Relaxed crystal structures

Sr2FeMoO6 (I4/mmm), relaxed in r2SCAN+U:
{"group": "I4/mmm", "cell": {"a": 5.612, "c": 7.844}, "sites": [["Sr", "4d", 0, 0.5, 0.25], ["Fe", "2a", 0, 0, 0], ["Mo", "2b", 0, 0, 0.5], ["O", "4e", 0, 0, 0.2561], ["O", "8h", 0.2523, 0.2523, 0]]}

Sr2FeTiO6 (Fm-3m), relaxed in r2SCAN+U:
{"group": "Fm-3m", "cell": {"a": 7.77}, "sites": [["Sr", "8c", 0.25, 0.25, 0.25], ["Fe", "4a", 0, 0, 0], ["Ti", "4b", 0.5, 0.5, 0.5], ["O", "24e", 0.2495, 0, 0]]}

Sr2FeCrO6 (P1), relaxed in r2SCAN+U:
{"group": "P1", "cell": {"a": 5.434, "b": 5.436, "c": 5.438, "alpha": 118.8, "beta": 118.9, "gamma": 91.94}, "sites": [["Sr", "1a", 0, 0, 0], ["Sr", "1a", 0.4989, 0.4997, 0.9991], ["Fe", "1a", 0.748, 0.2543, 0.5059], ["Cr", "1a", 0.2524, 0.7568, 0.5089], ["O", "1a", 0.0111, 0.9936, 0.4993], ["O", "1a", 0.0226, 0.5118, 0.5027], ["O", "1a", 0.4649, 0.9536, 0.4484], ["O", "1a", 0.4958, 0.4986, 0.4908], ["O", "1a", 0.504, 0.9981, 0.9765], ["O", "1a", 0.9822, 0.4829, 0.9929]]}

Sr2Fe3O4Cl2 (I4/mmm), relaxed in r2SCAN+U:
{"group": "I4/mmm", "cell": {"a": 5.619, "c": 12.92}, "sites": [["Sr", "4e", 0, 0, 0.3627], ["Fe", "4c", 0, 0.5, 0], ["Fe", "2a", 0, 0, 0], ["O", "8h", 0.2539, 0.2539, 0], ["Cl", "4d", 0, 0.5, 0.25]]}

Sr2FeReO6 (Fm-3m), relaxed in r2SCAN+U:
{"group": "Fm-3m", "cell": {"a": 7.888}, "sites": [["Sr", "8c", 0.25, 0.25, 0.25], ["Fe", "4a", 0, 0, 0], ["Re", "4b", 0.5, 0.5, 0.5], ["O", "24e", 0.2545, 0, 0]]}

Sr2FeWO6 (C2/m), relaxed in r2SCAN+U:
{"group": "C2/m", "cell": {"a": 9.68, "b": 5.663, "c": 5.734, "beta": 126.2}, "sites": [["Sr", "4i", 0.2506, 0, 0.7462], ["Fe", "2a", 0, 0, 0], ["W", "2d", 0, 0.5, 0.5], ["O", "4i", 0.258, 0, 0.1938], ["O", "8j", 0.0342, 0.2622, 0.3008]]}

Sr2ZnWO6 (C2/m), no spin, relaxed in r2SCAN+U:
{"group": "C2/m", "cell": {"a": 9.704, "b": 5.602, "c": 5.651, "beta": 125.5}, "sites": [["Sr", "4i", 0.2504, 0, 0.7468], ["Zn", "2a", 0, 0, 0], ["W", "2d", 0, 0.5, 0.5], ["O", "4i", 0.261, 0, 0.2029], ["O", "8j", 0.0306, 0.2593, 0.2927]]}
